Relaxed point defects in Mg2Cd3TeS4 (I-4m2)

Each is one defect in a periodic cell, named by the atoms that it adds and removes. Nearby atoms may have rearranged, and its site needn't be the most stable one. Unless it was free, the lattice is the bulk crystal's, which may come from another functional.

P in place of one Te atom (Cd27Mg18PS36Te8, charge +1), relaxed in r2SCAN+rVV10:
90
Lattice="12.6327 0 0 0 12.6327 0 6.3163 6.3163 14.4531" pbc="T T T"
Cd 4.199 4.203 0.035
Cd 8.449 4.207 0.039
Cd 4.199 12.643 0.035
Cd 8.448 12.64 0.04
Cd 8.433 8.423 0.077
S 12.612 2.106 1.399
S 4.226 6.334 1.424
S 12.615 6.338 1.392
S 4.225 10.514 1.425
S 12.616 10.508 1.392
S 4.226 2.107 1.462
S 8.459 2.108 1.481
S 8.443 6.3 1.49
S 8.442 10.546 1.49
Mg 2.085 2.105 2.644
Mg 2.09 6.372 2.636
Mg 2.09 10.472 2.639
Mg 6.337 2.107 2.7
Mg 10.562 2.108 2.738
Mg 6.314 6.312 2.718
Mg 10.567 6.294 2.74
Mg 6.314 10.533 2.72
Mg 10.567 10.552 2.74
S 2.064 4.256 3.824
S 2.062 12.589 3.826
S 6.322 4.193 4.007
S 10.615 4.189 4.046
S 2.111 8.422 3.975
S 6.307 8.422 3.981
S 10.537 8.423 3.971
S 6.323 12.654 4.006
S 10.617 12.659 4.045
Cd 4.126 4.239 5.289
Cd 4.127 12.617 5.287
Cd 8.466 4.278 5.391
Cd 4.209 8.426 5.448
Cd 8.426 8.427 5.396
Cd 12.636 8.427 5.417
Cd 8.467 12.582 5.391
Cd 12.761 4.09 5.499
Cd 12.761 12.772 5.503
Te 3.399 14.744 7.024
P 13.438 14.75 6.961
Te 4.204 6.263 7.207
Te 8.427 6.334 7.238
Te 12.618 6.286 7.201
Te 8.426 10.519 7.236
Te 4.203 10.588 7.205
Te 12.618 10.563 7.199
Te 8.51 14.745 7.222
Cd 14.712 6.333 9.004
Cd 6.301 6.351 9.007
Cd 10.548 6.353 9.022
Cd 6.299 10.477 9.002
Cd 10.548 10.474 9.018
Cd 14.711 10.5 9.001
Cd 6.559 14.732 9.213
Cd 10.522 14.731 9.163
Cd 14.202 14.731 9.386
S 6.308 8.417 10.492
S 10.542 8.417 10.507
S 14.735 8.419 10.472
S 6.301 12.6 10.479
S 10.572 12.603 10.486
S 14.685 12.568 10.534
S 6.3 16.866 10.48
S 10.572 16.861 10.486
S 14.685 16.898 10.532
Mg 8.423 8.419 11.751
Mg 12.651 8.42 11.775
Mg 16.828 8.42 11.753
Mg 8.434 12.598 11.766
Mg 16.812 12.634 11.764
Mg 16.811 16.836 11.763
Mg 8.434 16.872 11.765
Mg 12.628 12.578 11.86
Mg 12.629 16.892 11.859
S 8.427 6.323 13.02
S 16.833 6.311 13.003
S 8.428 10.514 13.022
S 16.834 10.528 13.004
S 8.426 14.735 12.968
S 12.663 14.735 13.029
S 16.803 14.735 13.001
S 12.638 6.352 13.083
S 12.638 10.486 13.084
Cd 18.937 6.311 14.442
Cd 18.938 10.533 14.443
Cd 6.294 14.739 14.399
Cd 10.535 14.741 14.432

P in place of one Te atom (Cd27Mg18PS36Te8, charge +3), loosely relaxed in r2SCAN+rVV10:
90
Lattice="12.6327 0 0 0 12.6327 0 6.3163 6.3163 14.4531" pbc="T T T"
Cd 4.208 0.012 0.026
Cd 4.208 4.202 0.03
Cd 8.446 4.214 0.032
Cd 8.447 12.629 0.033
Cd 8.442 8.422 0.069
S 8.467 2.106 1.449
S 12.6 2.105 1.406
S 4.231 6.33 1.429
S 12.613 6.328 1.393
S 4.229 10.52 1.432
S 12.612 10.515 1.391
S 4.254 2.105 1.458
S 8.456 6.306 1.486
S 8.463 10.537 1.486
Mg 2.098 2.106 2.559
Mg 2.09 6.375 2.606
Mg 2.085 10.469 2.607
Mg 6.37 2.113 2.661
Mg 10.542 2.099 2.702
Mg 6.33 6.334 2.69
Mg 10.568 6.296 2.727
Mg 6.335 10.519 2.683
Mg 10.574 10.54 2.733
S 2.085 4.23 3.798
S 2.076 12.615 3.797
S 6.382 4.202 3.973
S 10.594 4.168 4.038
S 2.108 8.422 3.973
S 6.296 8.43 3.993
S 10.562 8.416 3.994
S 6.391 12.652 3.964
S 10.6 12.668 4.045
Cd 4.189 4.29 5.15
Cd 4.193 12.592 5.122
Cd 12.745 4.033 5.362
Cd 8.476 4.283 5.425
Cd 8.43 8.432 5.358
Cd 12.662 8.401 5.418
Cd 4.192 8.458 5.423
Cd 8.478 12.587 5.427
Cd 12.749 12.79 5.384
Te 3.43 14.743 7.03
P 13.607 14.738 7.029
Te 4.208 6.226 7.187
Te 12.609 6.168 7.189
Te 8.427 6.364 7.243
Te 8.427 10.501 7.243
Te 12.604 10.637 7.187
Te 4.198 10.681 7.193
Te 8.406 14.75 7.247
Cd 6.318 6.332 9.037
Cd 14.707 6.334 9.018
Cd 6.315 10.509 9.033
Cd 14.698 10.498 9.019
Cd 10.518 6.319 9.063
Cd 10.519 10.502 9.062
Cd 6.514 14.734 9.288
Cd 10.266 14.728 9.31
Cd 14.26 14.73 9.522
S 14.73 8.417 10.446
S 6.294 8.423 10.464
S 10.554 8.412 10.483
S 6.294 12.592 10.512
S 10.545 12.591 10.531
S 6.291 16.88 10.507
S 10.544 16.868 10.531
S 14.684 12.54 10.56
S 14.686 16.924 10.555
Mg 8.419 8.419 11.741
Mg 12.651 8.418 11.782
Mg 16.824 8.42 11.75
Mg 8.413 12.578 11.828
Mg 16.813 12.621 11.802
Mg 16.812 16.849 11.801
Mg 8.411 16.892 11.824
Mg 12.618 12.58 11.891
Mg 12.62 16.888 11.886
S 8.421 6.349 13.038
S 16.828 6.326 13.002
S 8.424 10.487 13.041
S 16.829 10.513 13.004
S 8.421 14.736 12.982
S 12.662 14.735 13.037
S 16.806 14.735 12.998
S 12.641 6.352 13.077
S 12.639 10.482 13.079
Cd 18.923 6.32 14.438
Cd 18.924 10.524 14.439
Cd 10.532 14.743 14.441
Cd 18.919 14.738 14.409

P in place of one Te atom (Cd27Mg18PS36Te8, charge +2, atomic moments summing to 0.6 μB), relaxed in r2SCAN+rVV10:
90
Lattice="12.6327 0 0 0 12.6327 0 6.3163 6.3163 14.4531" pbc="T T T"
Cd 8.425 0.003 0.009
Cd 4.186 4.208 0.027
Cd 8.426 4.207 0.012
Cd 4.186 12.634 0.027
Cd 4.183 8.422 0.063
S 8.373 2.104 1.43
S 12.638 2.105 1.409
S 8.394 6.332 1.412
S 12.637 6.328 1.393
S 8.395 10.513 1.412
S 12.638 10.519 1.395
S 4.151 2.105 1.459
S 4.154 6.302 1.477
S 4.159 10.542 1.479
Mg 10.508 2.104 2.586
Mg 10.526 6.376 2.616
Mg 10.526 10.47 2.618
Mg 2.063 2.11 2.722
Mg 6.265 2.103 2.661
Mg 2.044 6.292 2.745
Mg 6.288 6.326 2.673
Mg 6.292 10.514 2.679
Mg 2.047 10.56 2.744
S 10.512 4.238 3.801
S 10.516 12.606 3.805
S 6.241 4.203 3.949
S 2.07 8.427 3.98
S 6.312 8.418 3.966
S 10.516 8.422 3.971
S 6.249 12.64 3.952
S 1.988 4.172 4.066
S 1.994 12.682 4.066
Cd 8.416 4.277 5.189
Cd 8.424 12.564 5.2
Cd 12.451 4.071 5.433
Cd 4.145 4.286 5.404
Cd 4.194 8.434 5.376
Cd 8.41 8.414 5.412
Cd 12.609 8.443 5.426
Cd 4.152 12.589 5.406
Cd 12.459 12.809 5.429
Te 9.085 14.741 7
P 11.584 14.75 6.999
Te 8.428 6.233 7.18
Te 12.647 6.233 7.195
Te 4.216 6.35 7.229
Te 4.211 10.517 7.226
Te 8.425 10.595 7.183
Te 12.644 10.646 7.198
Te 4.32 14.752 7.22
Cd 6.331 6.333 9
Cd 10.544 6.33 9.007
Cd 14.747 6.338 9.026
Cd 6.327 10.483 9.002
Cd 10.542 10.504 9.005
Cd 14.745 10.493 9.023
Cd 6.29 14.726 9.202
Cd 15.081 14.731 9.267
Cd 10.986 14.73 9.458
S 6.323 8.41 10.463
S 10.52 8.419 10.452
S 14.71 8.419 10.482
S 6.36 12.589 10.477
S 14.733 12.601 10.5
S 6.358 16.867 10.477
S 10.57 16.914 10.547
S 14.73 16.865 10.497
S 10.571 12.552 10.552
Mg 8.425 8.417 11.743
Mg 16.839 8.417 11.731
Mg 12.607 8.419 11.764
Mg 8.449 12.615 11.797
Mg 16.871 12.587 11.786
Mg 8.448 16.853 11.794
Mg 16.868 16.88 11.783
Mg 12.653 12.589 11.854
Mg 12.65 16.879 11.852
S 8.427 6.326 13.008
S 16.841 6.335 13.017
S 8.427 10.509 13.009
S 16.842 10.499 13.019
S 8.448 14.735 12.996
S 12.597 14.734 13.027
S 16.851 14.735 12.967
S 12.621 6.345 13.058
S 12.622 10.492 13.062
Cd 6.326 6.321 14.439
Cd 6.326 10.522 14.442
Cd 6.34 14.741 14.416
Cd 14.735 14.739 14.418

P in place of one Te atom (Cd54Mg36PS72Te17, charge -1), relaxed in r2SCAN+rVV10:
180
Lattice="12.6327 12.6327 0 10.5272 2.1054 14.4531 16.8436 -8.4218 0" pbc="T T T"
Cd 16.842 -8.417 0.009
Cd 12.632 -4.221 0.003
Cd 16.842 -4.214 0.009
Cd 21.045 -4.212 0.011
Cd 4.202 0.001 0.011
Cd 8.421 -0.005 0
Cd 12.649 -0.007 0
Cd 25.261 0.017 -0.001
Cd 8.42 4.213 0
Cd 25.266 4.215 0.006
S 16.845 -6.316 1.44
S 8.422 -2.114 1.434
S 12.648 -2.112 1.443
S 16.845 -2.102 1.434
S 21.04 -2.104 1.445
S 4.199 2.105 1.448
S 8.42 2.104 1.435
S 12.633 2.105 1.435
S 16.845 2.106 1.436
S 21.06 2.106 1.437
S 8.417 6.323 1.431
S 12.634 6.316 1.435
S 16.845 6.315 1.436
S 21.058 6.314 1.437
S 12.637 10.524 1.435
S 16.831 10.526 1.445
S 25.282 2.113 1.451
S 25.28 6.315 1.451
Mg 18.937 -6.315 2.743
Mg 10.534 -2.109 2.698
Mg 14.755 -2.133 2.731
Mg 18.934 -2.131 2.732
Mg 23.153 -2.104 2.7
Mg 6.311 2.107 2.703
Mg 10.527 2.105 2.7
Mg 14.74 2.103 2.699
Mg 18.953 2.104 2.699
Mg 23.167 2.11 2.701
Mg 27.391 2.134 2.733
Mg 10.525 6.322 2.697
Mg 14.74 6.32 2.7
Mg 18.952 6.317 2.699
Mg 23.167 6.317 2.702
Mg 27.386 6.318 2.743
Mg 18.945 10.527 2.699
Mg 14.725 10.556 2.733
S 14.786 -4.218 4.011
S 18.904 -4.217 4.01
S 23.154 -4.208 3.966
S 6.31 -0.001 3.965
S 10.525 -0.001 3.966
S 14.737 0 3.964
S 18.949 0.001 3.965
S 23.16 0.002 3.966
S 27.372 0.002 3.964
S 10.524 4.213 3.964
S 14.738 4.212 3.965
S 18.952 4.211 3.969
S 23.166 4.212 3.97
S 27.418 4.221 4.01
S 31.535 4.22 4.011
S 14.739 8.423 3.965
S 18.95 8.422 3.969
S 23.166 8.424 3.968
Cd 21.028 -4.236 5.411
Cd 8.413 0.002 5.415
Cd 12.635 -0.019 5.422
Cd 16.844 -0.03 5.422
Cd 21.052 -0.014 5.423
Cd 25.268 0.018 5.421
Cd 8.413 4.212 5.417
Cd 12.631 4.215 5.418
Cd 16.845 4.209 5.419
Cd 21.063 4.212 5.42
Cd 25.294 4.239 5.41
Cd 16.841 8.44 5.424
Cd 21.062 8.421 5.417
Cd 25.294 8.394 5.409
Cd 12.633 8.454 5.421
Cd 16.816 12.663 5.41
Cd 16.847 -4.444 5.622
Cd 29.476 4.444 5.622
Te 21.022 -6.315 7.239
Te 12.652 -2.125 7.226
Te 16.847 -2.136 7.213
Te 21.034 -2.123 7.227
Te 25.263 -2.101 7.223
Te 8.41 2.105 7.229
Te 12.632 2.103 7.223
Te 16.845 2.096 7.221
Te 21.057 2.102 7.228
Te 25.284 2.124 7.226
Te 29.478 2.133 7.213
Te 12.63 6.327 7.22
Te 16.841 6.317 7.226
Te 21.064 6.318 7.231
Te 25.292 6.316 7.238
P 29.474 6.315 7.226
Te 16.826 10.548 7.227
Te 21.056 10.528 7.227
Cd 27.6 6.314 8.83
Cd 31.347 6.314 8.831
Cd 23.128 -6.316 9.03
Cd 14.768 -2.134 9.041
Cd 18.922 -2.133 9.045
Cd 23.145 -2.108 9.028
Cd 27.369 -2.099 9.033
Cd 10.523 2.104 9.032
Cd 14.741 2.097 9.035
Cd 18.949 2.097 9.035
Cd 23.177 2.107 9.029
Cd 27.399 2.13 9.041
Cd 31.555 2.131 9.042
Cd 14.731 6.323 9.036
Cd 18.95 6.316 9.034
Cd 23.189 6.315 9.031
Cd 18.936 10.531 9.026
Cd 23.175 10.523 9.027
S 27.381 4.256 10.44
S 31.575 4.256 10.44
S 27.381 8.375 10.44
S 31.574 8.375 10.442
S 23.161 -4.21 10.486
S 14.738 -0.006 10.484
S 18.951 -0.005 10.487
S 23.162 0 10.485
S 27.372 0.004 10.483
S 10.528 4.212 10.483
S 14.738 4.21 10.483
S 18.949 4.208 10.489
S 23.162 4.21 10.488
S 14.741 8.427 10.485
S 18.949 8.423 10.487
S 23.161 8.422 10.487
S 18.947 12.631 10.486
S 23.16 12.631 10.485
Mg 21.029 -4.228 11.72
Mg 25.296 4.225 11.717
Mg 29.478 4.222 11.708
Mg 33.66 4.227 11.721
Mg 25.295 8.405 11.717
Mg 29.477 8.409 11.71
Mg 25.264 -4.209 11.753
Mg 12.635 -0.007 11.751
Mg 16.843 -0.006 11.752
Mg 21.056 -0.008 11.752
Mg 25.27 0.005 11.751
Mg 29.477 0.005 11.75
Mg 12.633 4.21 11.755
Mg 16.842 4.21 11.756
Mg 21.059 4.206 11.754
Mg 16.842 8.429 11.755
Mg 21.057 8.423 11.751
Mg 21.052 12.632 11.751
S 21.055 -2.121 13.008
S 25.266 -2.102 13.015
S 29.474 -2.104 13.015
S 12.63 2.102 13.014
S 16.837 2.102 13.021
S 21.06 2.099 13.022
S 25.273 2.119 13.002
S 29.476 2.118 13.002
S 33.682 2.121 13.011
S 16.837 6.319 13.02
S 21.054 6.315 13.016
S 25.269 6.316 13.013
S 29.478 6.315 13.01
S 33.692 6.316 13.018
S 37.899 6.316 13.016
S 21.056 10.527 13.018
S 25.27 10.512 13.002
S 29.472 10.515 13.007
Cd 27.376 2.105 14.447
Cd 31.573 2.105 14.45
Cd 23.169 6.317 14.447
Cd 27.379 6.315 14.443
Cd 31.579 6.315 14.443
Cd 23.17 10.53 14.449
Cd 27.37 10.528 14.45
Cd 31.579 10.518 14.441

P in place of one Te atom (Cd54Mg36PS72Te17, atomic moments summing to 0.6 μB), relaxed in r2SCAN+rVV10:
180
Lattice="12.6327 12.6327 0 10.5272 2.1054 14.4531 16.8436 -8.4218 0" pbc="T T T"
Cd 16.846 0.002 0.008
Cd 21.064 -0.01 0.021
Cd 25.269 0.006 0.001
Cd 16.85 4.214 0.015
Cd 21.057 4.208 0.015
Cd 16.834 8.431 0.013
Cd 21.057 8.426 0.016
S 16.843 -6.317 1.419
S 8.429 -2.097 1.449
S 12.64 -2.107 1.432
S 16.836 -2.108 1.427
S 4.202 2.106 1.437
S 8.423 2.107 1.44
S 12.638 2.105 1.436
S 16.851 2.107 1.45
S 25.284 2.109 1.443
S 8.417 6.316 1.438
S 12.633 6.315 1.438
S 16.847 6.322 1.449
S 25.277 6.317 1.437
S 12.643 10.519 1.416
S 16.841 10.537 1.447
S 21.044 -2.119 1.45
S 21.069 2.102 1.452
S 21.062 6.317 1.451
Mg 18.938 -6.318 2.706
Mg 10.54 -2.101 2.704
Mg 14.744 -2.12 2.71
Mg 18.928 -2.123 2.709
Mg 23.154 -2.11 2.705
Mg 6.309 2.106 2.694
Mg 10.531 2.109 2.7
Mg 14.74 2.106 2.707
Mg 18.96 2.104 2.712
Mg 23.18 2.109 2.71
Mg 27.399 2.121 2.706
Mg 10.524 6.319 2.7
Mg 14.737 6.317 2.707
Mg 18.954 6.314 2.711
Mg 23.176 6.316 2.703
Mg 27.385 6.318 2.709
Mg 14.73 10.539 2.71
Mg 18.95 10.528 2.706
S 14.778 -4.215 3.984
S 18.894 -4.22 3.983
S 23.137 -4.217 3.974
S 6.301 0.005 3.971
S 10.523 0.006 3.974
S 14.731 -0.003 3.967
S 18.951 -0.008 3.967
S 23.163 -0.002 3.972
S 27.374 0.005 3.964
S 10.516 4.213 3.973
S 14.739 4.211 3.977
S 18.965 4.209 3.983
S 23.189 4.216 3.982
S 27.43 4.217 3.983
S 31.543 4.215 3.98
S 14.747 8.424 3.969
S 18.962 8.421 3.977
S 23.182 8.422 3.974
Cd 21.008 -4.218 5.393
Cd 8.415 0.005 5.414
Cd 12.636 0.006 5.427
Cd 16.844 -0.036 5.41
Cd 21.056 -0.018 5.423
Cd 25.271 0.007 5.421
Cd 8.405 4.21 5.418
Cd 12.628 4.229 5.422
Cd 16.85 4.188 5.426
Cd 21.077 4.204 5.427
Cd 25.318 4.209 5.4
Cd 16.846 8.412 5.424
Cd 21.069 8.419 5.42
Cd 25.296 8.421 5.405
Cd 12.634 8.454 5.413
Cd 16.815 12.626 5.399
Cd 16.83 -4.374 5.553
Cd 29.491 4.37 5.554
P 29.482 6.315 7.135
Te 20.819 -6.321 7.222
Te 12.648 -2.108 7.228
Te 16.861 -2.141 7.221
Te 21.071 -2.128 7.23
Te 25.304 -2.105 7.228
Te 8.245 2.106 7.234
Te 12.523 2.117 7.232
Te 16.78 2.073 7.229
Te 21.015 2.096 7.232
Te 25.25 2.116 7.232
Te 29.467 2.137 7.222
Te 12.698 6.341 7.227
Te 16.951 6.301 7.233
Te 21.226 6.314 7.237
Te 25.503 6.315 7.227
Te 16.838 10.526 7.226
Te 21.059 10.529 7.226
Cd 22.95 -6.319 9.039
Cd 14.766 -2.094 9.037
Cd 18.954 -2.119 9.042
Cd 23.185 -2.106 9.031
Cd 27.422 -2.093 9.029
Cd 10.385 2.113 9.02
Cd 14.652 2.113 9.024
Cd 18.897 2.098 9.034
Cd 23.134 2.108 9.033
Cd 27.37 2.127 9.039
Cd 31.565 2.102 9.036
Cd 14.822 6.321 9.026
Cd 19.086 6.31 9.023
Cd 23.366 6.318 9.036
Cd 27.716 6.337 8.975
Cd 31.245 6.303 8.977
Cd 18.947 10.521 9.032
Cd 23.171 10.533 9.033
S 23.126 -4.217 10.479
S 14.728 0.009 10.485
S 18.944 -0.007 10.488
S 23.161 0.001 10.483
S 27.382 0.012 10.482
S 10.511 4.215 10.473
S 14.743 4.215 10.479
S 18.969 4.209 10.48
S 23.195 4.218 10.482
S 31.547 4.229 10.464
S 27.414 4.252 10.462
S 14.759 8.421 10.487
S 18.977 8.413 10.48
S 23.201 8.421 10.479
S 27.418 8.41 10.464
S 31.546 8.388 10.464
S 18.912 12.631 10.479
S 23.136 12.641 10.477
Mg 21.019 -4.225 11.743
Mg 25.247 -4.211 11.739
Mg 12.618 0.004 11.742
Mg 25.274 0.008 11.744
Mg 29.489 0.001 11.749
Mg 12.627 4.211 11.735
Mg 16.854 4.214 11.742
Mg 21.078 4.211 11.745
Mg 25.308 4.23 11.738
Mg 33.652 4.213 11.747
Mg 21.084 8.416 11.743
Mg 25.31 8.417 11.738
Mg 21.031 12.633 11.743
Mg 16.837 0.007 11.753
Mg 21.053 -0.004 11.751
Mg 29.48 4.198 11.782
Mg 16.866 8.421 11.75
Mg 29.482 8.441 11.785
S 21.04 -2.116 13.008
S 25.254 -2.103 12.999
S 29.473 -2.107 13.004
S 12.635 2.108 13.004
S 16.851 2.113 13.015
S 21.067 2.106 13.012
S 25.283 2.122 13.001
S 29.487 2.096 13.034
S 33.686 2.107 13.015
S 16.847 6.315 13.014
S 21.064 6.314 13.013
S 25.28 6.323 13.019
S 29.48 6.319 13.031
S 33.681 6.311 13.02
S 37.892 6.316 13.003
S 21.054 10.523 13.004
S 25.275 10.524 13
S 29.473 10.544 13.037
Cd 23.154 -2.11 14.443
Cd 27.362 -2.108 14.439
Cd 10.527 2.106 14.441
Cd 14.737 2.109 14.448
Cd 23.179 2.105 14.445
Cd 14.732 6.314 14.446
Cd 23.166 10.518 14.437
Cd 18.959 2.108 14.451
Cd 18.953 6.317 14.45
Cd 23.169 6.315 14.451
Cd 35.795 6.316 14.451
